Relaxed structures: amorphous Si78Zr22 oxynitride with 21% N

A learned potential made each cell by melting and quenching, and DFT then relaxed it at 0 K.

A cell of the glass, with its volume free (N14O51Si28Zr8), relaxed in r2SCAN+rVV10:
101
Lattice="10.8418 0 0 0 10.8418 0 0 0 10.8418" pbc="T T T"
N 7.861 2.604 0.088
O 3.422 4.318 0.138
O 6.186 4.76 0.145
O 3.066 7.512 0.218
O 9.246 10.571 0.177
O 6.559 0.096 0.313
Zr 9.983 1.857 0.288
O 5.122 2.333 0.43
O 10.683 3.663 0.602
N 2.72 10.358 0.648
Si 6.576 1.683 0.707
N 9.288 7.921 0.881
O 0.813 8.675 0.922
Si 2.418 8.702 1.039
Si 8.666 6.388 1.228
Si 6.552 8.203 1.285
Si 9.022 9.537 1.41
Si 6.085 5.268 1.718
N 7.086 6.666 1.766
N 1.153 1.491 2.039
Si 10.214 4.159 2.091
O 4.633 5.909 2.119
O 7.498 9.352 2.055
Si 2.446 0.382 2.159
O 5.216 8.53 2.209
O 9.634 5.638 2.288
N 6.785 1.495 2.404
O 9.091 2.978 2.372
O 2.787 8.116 2.586
O 9.818 10.295 2.568
O 6.73 4.158 2.725
O 3.938 0.458 2.823
Si 4.218 7.312 2.851
Zr 5.808 10.664 3.035
Si 7.593 2.796 3.091
O 0.509 3.922 3.192
O 1.663 10.209 3.276
Si 0.916 2.367 3.471
Si 0.112 10.699 3.641
N 10.578 1.401 4.354
O 2.207 2.435 4.437
N 4.172 7.246 4.487
O 7.954 2.358 4.599
O 10.772 9.493 4.739
O 6.229 10.335 4.879
Zr 2.49 8.64 5.034
O 9.198 5.213 5.32
Si 9.211 1.676 5.427
O 6.405 5.46 5.412
Si 5.207 6.543 5.633
O 2.49 10.46 5.812
O 1.163 7.448 5.876
Si 2.06 2.972 5.957
O 0.853 4.064 6.03
O 6.311 7.77 6.033
N 8.854 0.145 6.149
Si 9.848 9.623 6.051
O 3.512 3.591 6.237
Si 10.147 4.42 6.365
Zr 7.913 6.353 6.474
N 8.881 8.279 6.458
Zr 7.07 9.611 6.559
N 9.396 2.886 6.691
O 3.59 8.464 6.77
O 4.41 1.031 6.924
N 4.277 5.917 6.943
O 1.84 1.776 7.044
Si 2.861 0.482 7.106
O 0.076 9.665 7.319
O 6.954 1.882 7.528
Si 3.876 4.367 7.604
O 10.09 5.608 7.557
Zr 0.198 7.415 7.558
Si 3.545 7.227 7.757
Si 5.389 1.728 8.033
Si 8.36 2.603 8.017
O 5.871 9.121 8.243
O 7.107 6.674 8.4
O 2.58 4.694 8.518
O 2.045 7.173 8.452
O 2.64 10.649 8.603
N 4.728 3.208 8.653
O 7.884 4.012 8.715
O 7.857 10.257 8.769
Zr 9.841 10.483 8.9
O 9.365 1.714 9.026
O 5.45 0.565 9.147
O 4.489 7.121 9.115
Si 6.032 7.656 9.062
O 10.449 8.456 9.386
Si 6.418 10.157 9.665
O 0.574 0.605 10.014
Si 2.23 0.424 10.064
O 2.815 1.913 10.189
Zr 2.41 5.819 10.181
Si 4.032 2.995 10.274
Si 7.607 4.182 10.332
N 6.388 8.538 10.489
O 0.494 6.289 10.621
O 8.628 5.377 10.793
Si 10.725 7.759 10.829

A cell of the glass, with its volume free (N14O53Si29Zr8), relaxed in r2SCAN+rVV10:
104
Lattice="11.1405 0 0 0 11.1405 0 0 0 11.1405" pbc="T T T"
Si 1.406 2.344 0.005
Si 3.444 4.564 0.007
O 4.642 3.494 0.137
O 1.966 3.871 0.181
O 7.216 6.397 0.311
Si 2.827 7.322 0.312
Si 6.007 10.93 0.258
O 9.019 1.947 0.36
O 1.233 7.112 0.48
O 10.383 4.98 0.799
O 4.51 10.808 0.827
Si 7.591 1.506 0.967
N 3.713 5.946 0.953
O 3.328 8.537 1.282
Zr 9.211 9.82 1.348
N 7.419 10.913 1.262
N 0.902 2.032 1.578
O 1.925 10.691 1.741
Si 3.418 10.06 1.78
Si 7.27 6.571 1.894
O 7.177 2.525 2.153
Zr 0.081 3.914 2.247
O 10.369 0.053 2.32
N 8.282 7.881 2.344
Si 0.822 0.574 2.38
Si 4.528 5.885 2.5
O 5.799 6.955 2.478
O 7.735 5.147 2.612
O 5.264 4.409 2.695
O 1.67 4.69 2.864
Si 6.768 3.866 3.015
O 10.878 6.525 3.161
O 4.073 10.233 3.232
Si 9.656 7.495 3.328
O 10.031 9.085 3.47
O 3.626 6.262 3.754
O 0.899 0.53 4.012
O 7.977 10.985 4.048
O 10.483 3.343 4.097
Zr 1.645 6.264 4.136
Zr 7.529 9.03 4.345
N 7.03 3.314 4.611
Zr 10.331 10.876 4.627
O 8.718 7.144 4.675
O 1.856 8.118 4.841
Si 4.504 10.374 4.774
O 5.701 9.232 4.956
O 5.324 0.619 5.108
Zr 7.187 1.261 5.283
Si 0.208 3.679 5.422
O 0.679 5.216 5.523
O 3.156 10.267 5.647
O 1.552 2.711 5.65
O 8.868 9.419 5.834
Si 7.363 4.165 6.023
Si 1.913 9.237 5.992
O 8.733 5.063 6.133
N 0.277 9.796 6.117
N 9.265 0.872 6.227
Si 8.828 6.655 6.246
O 6.144 5.069 6.6
Si 10.126 8.981 6.837
O 7.456 7.266 6.876
O 10.131 7.341 6.898
O 7.835 2.886 6.965
N 10.749 3.148 7.019
Si 1.221 2.49 7.235
O 7.087 0.077 7.271
Si 9.374 2.267 7.293
O 2.748 6.002 7.44
Si 6.191 6.437 7.511
O 4.909 7.402 7.472
N 2.371 8.647 7.53
Si 8.721 11.134 7.662
O 1.424 1.028 7.89
Si 3.394 7.376 8.049
O 2.138 3.461 8.118
N 9.429 9.695 8.248
O 3.895 0.273 8.409
Si 2.184 4.995 8.582
Zr 5.765 0.628 8.735
N 9.115 1.33 8.732
O 5.489 2.62 8.79
O 6.43 6.047 9.035
Si 2.457 0.555 9.069
Si 1.845 8.849 9.127
O 0.796 5.489 9.212
O 0.263 8.44 9.331
O 3.447 5.043 9.611
O 9.01 5.792 9.579
N 3.018 7.749 9.747
O 1.861 10.344 9.716
Si 10.112 9.387 9.797
O 6.118 10.198 9.963
Si 7.531 5.547 10.114
O 0.092 2.205 10.163
Si 9.897 1.268 10.277
O 2.576 1.543 10.349
Si 5.843 3.016 10.316
O 7.131 3.992 10.433
Zr 10.761 6.314 10.574
N 10.097 10.778 10.73
N 6.331 1.467 10.904
O 9.549 8.336 10.95

A cell of the glass, with its volume free (N14O53Si29Zr8), relaxed in r2SCAN+rVV10:
104
Lattice="11.0619 0 0 0 11.0619 0 0 0 11.0619" pbc="T T T"
O 4.228 5.643 0.094
N 8.827 5.95 0.202
Si 5.318 6.858 0.171
O 4.587 8.311 0.331
O 8.32 8.376 0.319
Si 3.692 4.124 0.353
Si 9.528 4.481 0.392
O 0.856 2.158 0.458
N 8.524 2.957 0.452
Si 8.054 9.992 0.487
Zr 1.107 9.208 0.589
N 4.797 0.059 0.706
O 4.857 3.147 0.989
Si 8.099 6.973 1.269
Si 4.322 9.57 1.342
N 6.395 6.671 1.505
N 2.428 4.099 1.556
O 2.731 9.567 1.62
Si 0.929 3.218 1.678
N 10.386 3.91 1.822
O 10.615 9.689 1.762
Si 9.199 2.63 2.033
Zr 4.93 1.536 2.113
O 9.866 1.145 2.2
N 7.954 10.275 2.184
Si 9.604 10.638 2.585
O 8.757 7.344 2.697
O 4.437 5.327 2.757
N 5.261 9.459 2.769
O 3.343 1.207 3.119
O 1.064 2.487 3.13
Si 2.958 4.779 3.079
Si 5.876 6.029 3.053
O 8.185 2.757 3.266
Si 6.679 10.243 3.325
O 1.723 5.757 3.453
O 6.285 0.771 3.574
N 7.154 5.182 3.742
O 1.089 0.003 3.871
Si 1.919 1.352 3.884
O 5.424 7.16 4.156
O 9.751 10.272 4.174
Si 5.069 8.715 4.301
O 3.224 3.888 4.445
Zr 8.801 6.402 4.432
O 0.979 8.582 4.358
Si 7.58 3.721 4.47
Si 0.217 9.964 4.668
Si 1.081 5.779 4.965
O 10.684 6.427 5.013
N 6.495 9.583 5
O 3.738 9.067 5.062
O 9.051 4.324 5.213
O 2.133 1.767 5.441
N 6.585 2.898 5.483
N 0.822 4.156 5.547
Si 2.334 3.357 5.719
Zr 6.336 1.028 5.768
O 7.903 7.451 5.763
O 2.218 6.508 5.855
Zr 2.131 8.481 6.019
Si 10.323 3.842 6.173
O 0.376 9.983 6.281
Si 6.971 8.579 6.421
O 9.976 2.291 6.504
O 4.606 0.606 6.65
O 7.947 0.639 6.932
O 5.515 8.015 7.029
O 3.022 3.545 7.187
Si 9.191 1.374 7.592
O 10.299 4.624 7.601
O 2.642 10 7.623
O 5.622 5.455 7.722
O 7.725 9.007 7.787
Si 3.751 0.087 7.906
O 1.208 7.896 7.856
Si 5.085 6.943 8.185
O 10.348 0.461 8.305
O 8.209 6.041 8.345
Zr 0.485 9.812 8.381
O 2.984 1.32 8.633
Si 2.644 2.875 8.629
O 3.534 7.068 8.553
O 0.994 2.948 8.719
Si 0.24 4.411 8.838
Si 6.819 5.408 8.853
O 8.768 2.193 8.987
O 1.395 5.519 8.952
Si 1.961 7.028 9.001
O 4.84 10.656 9.026
O 10.177 8.607 9.213
Zr 8.422 7.806 9.254
O 6.903 3.987 9.581
N 6.114 6.865 9.672
O 3.283 3.574 9.936
Si 7.616 2.629 10.102
O 6.449 1.511 10.168
O 10.501 4.229 10.19
Si 5.665 0.086 10.302
N 0.912 10.64 10.252
Zr 10.683 1.114 10.356
O 1.676 7.705 10.435
O 6.805 10.015 10.526
O 9.13 11.011 10.941

A cell of the glass, with its volume free (N14O51Si28Zr8), relaxed in r2SCAN+rVV10:
101
Lattice="10.9595 0 0 0 10.9595 0 0 0 10.9595" pbc="T T T"
O 2.383 4.448 0.027
O 5.294 8.082 0.057
O 9.832 2.842 0.28
N 8.015 7.927 0.29
Si 3.176 5.784 0.45
O 2.314 7.129 0.391
O 6.423 10.276 0.531
Si 1.243 8.323 0.616
O 2.342 0.68 0.892
Si 6.584 8.698 0.853
Si 8.348 2.965 0.953
O 10.734 7.731 0.961
O 4.952 1.435 1.222
Si 6.372 0.667 1.402
N 7.845 1.433 1.382
Si 9.265 8.134 1.509
O 6.803 5.839 1.731
Si 3.495 1.1 1.904
O 3.638 5.652 1.951
O 1.767 9.087 2.066
O 9.271 9.681 2.085
O 8.321 3.795 2.381
O 6.425 8.457 2.426
Si 7.044 4.679 2.825
O 9.089 7.174 2.843
O 3.082 2.322 2.905
O 6.464 0.122 2.974
Zr 8.85 0.402 3.024
O 5.514 4.078 2.975
N 3.805 10.732 3.028
Si 4.43 5.289 3.269
Si 2.509 9.713 3.347
O 10.384 1.554 3.634
O 5.035 6.691 3.808
O 1.266 6.566 3.919
Si 6.052 7.916 3.886
Si 5.253 10.705 4.027
Si 2.8 3.086 4.294
N 3.367 4.699 4.402
O 7.278 5.098 4.372
Si 8.938 7.374 4.444
N 1.169 3.637 4.462
O 5.342 9.18 4.601
Si 1.775 5.249 4.68
Si 10.812 2.598 4.813
O 7.367 7.605 4.762
N 2.08 9.491 4.928
O 8.334 10.88 4.871
N 9.817 8.67 5.115
O 9.546 3.509 5.226
N 5.512 0.694 5.345
O 9.663 6.154 5.297
Zr 0.746 7.882 5.42
O 3.412 2.329 5.601
Si 6.618 4.87 5.838
O 5.937 3.352 5.986
Si 8.986 9.883 5.979
Si 4.928 2.045 6.095
O 0.358 1.833 6.151
Si 9.422 4.791 6.22
O 1.686 5.915 6.248
O 5.461 5.872 6.371
Si 2.465 9.81 6.734
N 7.897 4.712 6.909
O 7.719 9.37 6.948
O 4.077 9.812 6.972
N 9.951 10.679 7.116
N 1.422 8.535 7.241
Zr 5.93 10.616 7.205
O 10.686 4.791 7.255
Si 0.32 0.776 7.367
N 1.851 0.158 7.648
O 5.265 1.644 7.657
Si 1.154 5.391 7.746
O 7.709 1.017 8.045
Zr 7.125 3.078 8.09
Zr 4.759 5.908 8.224
O 2.549 4.574 8.278
Si 9.127 0.291 8.522
O 9.969 7.963 8.524
O 4.026 7.666 8.735
Si 0.65 8.162 8.73
O 8.901 3.331 8.876
O 5.775 4.29 8.893
O 1.052 6.544 8.855
O 6.087 9.36 8.874
N 10.551 1.262 8.951
O 6.696 6.716 8.99
Zr 8.096 8.374 8.998
O 0.518 3.754 9.429
O 2.649 2.15 9.575
Si 10.195 2.794 9.642
Si 2.125 3.624 9.63
Si 4.738 8.809 9.625
O 8.703 10.17 9.619
Zr 2.173 0.149 9.827
O 3.849 10.116 9.913
N 1.121 9.156 10.083
O 4.509 5.695 10.472
Zr 6.546 5.626 10.715
O 7.342 3.788 10.93

A cell of the glass, with its volume free (N14O53Si29Zr8), relaxed in r2SCAN+rVV10:
104
Lattice="11.0936 0 0 0 11.0936 0 0 0 11.0936" pbc="T T T"
O 2.142 10.585 0.398
Si 0.552 4.562 0.732
Si 5.167 7.665 0.658
O 2.258 4.571 0.837
O 4.188 6.392 0.781
O 8.158 2.509 1.133
Zr 8.049 6.352 1.07
O 0.261 2.999 1.236
Si 10.69 7.373 1.219
N 1.039 8.297 1.159
Si 6.746 3.287 1.308
N 10.927 5.741 1.73
O 3.679 1.038 1.806
Si 3.335 5.465 1.768
Si 2.558 10.955 1.91
O 6.88 4.816 2.021
O 5.56 8.146 2.149
O 9.515 7.851 2.369
N 6.043 2.341 2.569
O 4.231 4.42 2.568
O 5.646 10.685 2.583
N 1.242 0.638 2.687
Si 0.675 2.321 2.67
O 2.52 6.55 2.701
Si 1.928 8.122 2.653
N 3.111 9.444 2.694
Si 4.969 1.077 2.79
Zr 8.239 1.581 2.923
Si 4.855 9.322 3.029
O 10.328 1.603 3.434
N 1.357 3.507 3.61
O 8.125 3.338 3.746
O 10.114 10.04 3.663
Si 0.078 0.168 3.846
N 0.697 7.859 3.812
Si 10.173 8.383 3.837
Zr 5.803 4.421 3.896
Zr 0.489 5.668 3.912
O 4.377 0.948 4.3
O 5.14 6.213 4.253
O 5.235 8.915 4.535
O 7.724 0.722 4.633
O 10.056 4.783 4.762
O 9.402 7.566 4.969
Si 2.119 3.665 5.12
Si 8.656 4.094 5.098
O 3.759 3.287 5.156
O 7.45 5.209 5.191
O 0.718 0.141 5.307
N 1.951 5.326 5.324
Si 5.045 7.484 5.284
Si 4.47 1.872 5.621
O 6.042 2.357 5.778
O 3.508 7.569 5.816
Si 7.484 1.533 6.013
N 8.581 2.826 6.252
O 1.351 2.875 6.316
Si 2.741 6.274 6.423
O 6.166 7.231 6.389
Zr 8.115 6.957 6.523
O 8.112 8.981 6.725
O 3.92 1.156 6.902
Si 0.422 10.852 6.862
O 9.921 10.855 7.023
O 3.928 5.387 7.113
O 1.08 9.406 7.137
O 7.45 0.447 7.248
O 1.683 6.84 7.527
Si 8.496 10.272 7.54
N 9.177 5.2 7.553
Si 0.874 2.468 7.816
Si 9.002 3.512 7.76
O 1.037 0.847 7.864
O 10.436 2.852 8.194
Si 1.179 8.201 8.199
O 4.323 9.898 8.545
Si 4.562 5.702 8.565
O 10.675 7.891 8.642
Zr 4.673 0.722 8.742
O 7.956 7.225 8.698
O 4.989 2.979 8.755
O 6.162 5.351 8.807
O 1.825 3.143 8.911
O 7.851 3.127 8.865
N 4.869 7.362 8.916
O 8.728 9.832 9.131
Si 6.505 6.894 9.344
Zr 9.755 5.885 9.39
Si 3.917 8.66 9.449
Si 6.432 2.744 9.533
N 2.164 8.555 9.558
O 6.394 1.134 9.724
O 3.576 5.131 9.66
Si 9.833 8.856 9.8
O 3.469 1.295 10.125
Zr 3.29 3.257 10.15
O 0.159 4.897 10.301
O 11.023 9.829 10.326
O 8.499 5.149 10.794
Si 1.375 9.316 10.896
O 5.985 3.451 10.987
N 6.623 7.21 11.024
N 9.637 7.589 10.953
O 4.386 8.884 11.019

A cell of the glass, with its volume free (N14O53Si29Zr8), relaxed in r2SCAN+rVV10:
104
Lattice="10.9492 0 0 0 10.9492 0 0 0 10.9492" pbc="T T T"
Si 9.294 5.857 0.001
O 9.433 7.512 0.018
Zr 0.94 2.074 0.107
N 10.943 5.587 0.078
Si 3.744 4.147 0.247
N 6.905 8.108 0.339
Si 5.878 2.299 0.411
O 2.474 0.843 0.483
Si 3.065 6.88 0.51
O 4.681 10.094 0.546
Zr 6.265 6.021 0.577
N 4.636 7.364 0.574
Si 8.452 8.687 0.666
O 1.704 7.67 0.768
O 10.496 3.305 1.163
N 4.632 3.106 1.301
O 6.719 1.299 1.413
O 8.526 5.322 1.385
N 3.152 5.361 1.363
O 9.499 0.978 1.667
Zr 0.986 4.9 1.743
O 1.966 2.984 2.004
Si 9.381 4.074 2.125
Si 8.038 1.528 2.275
O 8.773 8.803 2.295
Si 3.491 2.612 2.489
O 8.173 3.116 2.548
O 6.097 5.569 2.816
O 3.648 1.093 2.938
O 10.398 4.821 3.11
Si 9.944 0.64 3.213
Zr 3.859 5.624 3.447
O 1.78 6.056 3.369
O 4.211 7.521 3.435
O 10.605 10.159 3.467
O 8.349 0.773 3.713
Si 9.654 8.849 3.696
O 10.942 1.781 3.77
O 3.786 3.548 3.828
O 10.592 7.535 3.772
Si 6.92 5.696 4.25
O 7.788 7.077 4.343
O 4.121 9.963 4.265
Si 3.472 0.449 4.417
Si 0.94 6.902 4.491
Si 3.716 8.468 4.619
O 1.896 0.277 4.797
O 7.608 4.326 4.949
N 2.064 8.16 5.013
Si 0.81 1.428 5.14
N 9.096 9.137 5.386
O 4.137 1.419 5.498
O 3.198 5.433 5.507
N 5.837 5.753 5.607
O 1.591 2.695 5.753
Si 8.263 7.689 5.835
N 0.628 5.881 5.862
O 4.601 8.124 5.927
Zr 3.52 3.264 5.964
O 10.572 0.754 6.068
Si 6.689 4.413 6.355
O 9.059 6.446 6.467
O 5.586 3.237 6.585
Si 5.58 7.093 6.625
Si 1.85 8.687 6.636
Si 9.993 10.182 6.591
Si 2.112 5.857 6.689
O 6.985 7.886 6.829
O 0.383 9.271 6.836
O 9.979 3.885 7.013
Si 10.277 5.498 6.967
O 3.032 9.647 7.142
O 2.14 7.306 7.493
O 5.337 10.798 7.607
O 7.288 4.676 7.838
N 2.723 4.755 7.886
O 4.865 6.507 7.949
O 3.491 2.366 7.971
N 9.337 10.771 8.028
Zr 5.536 1.691 8.143
Zr 9.83 2.155 8.185
Si 4.171 9.893 8.282
O 10.763 6.153 8.388
O 7.456 2.309 8.476
O 0.891 2.512 8.689
Si 2.327 3.263 8.721
Si 3.867 5.709 8.917
O 4.987 8.826 9.23
Si 7.729 3.889 9.291
O 3.223 10.675 9.332
O 9.291 3.479 9.568
O 0.09 9.196 9.61
Si 9.916 10.373 9.582
O 2.75 6.582 9.807
Zr 0.602 7.287 9.906
O 10.513 0.912 10.018
O 7.94 5.558 10.008
N 4.795 4.93 10.099
N 5.059 1.431 10.176
N 2.413 3.476 10.387
Si 3.835 0.317 10.709
O 6.866 3.457 10.722
O 8.805 10.004 10.747
Si 5.352 8.733 10.869
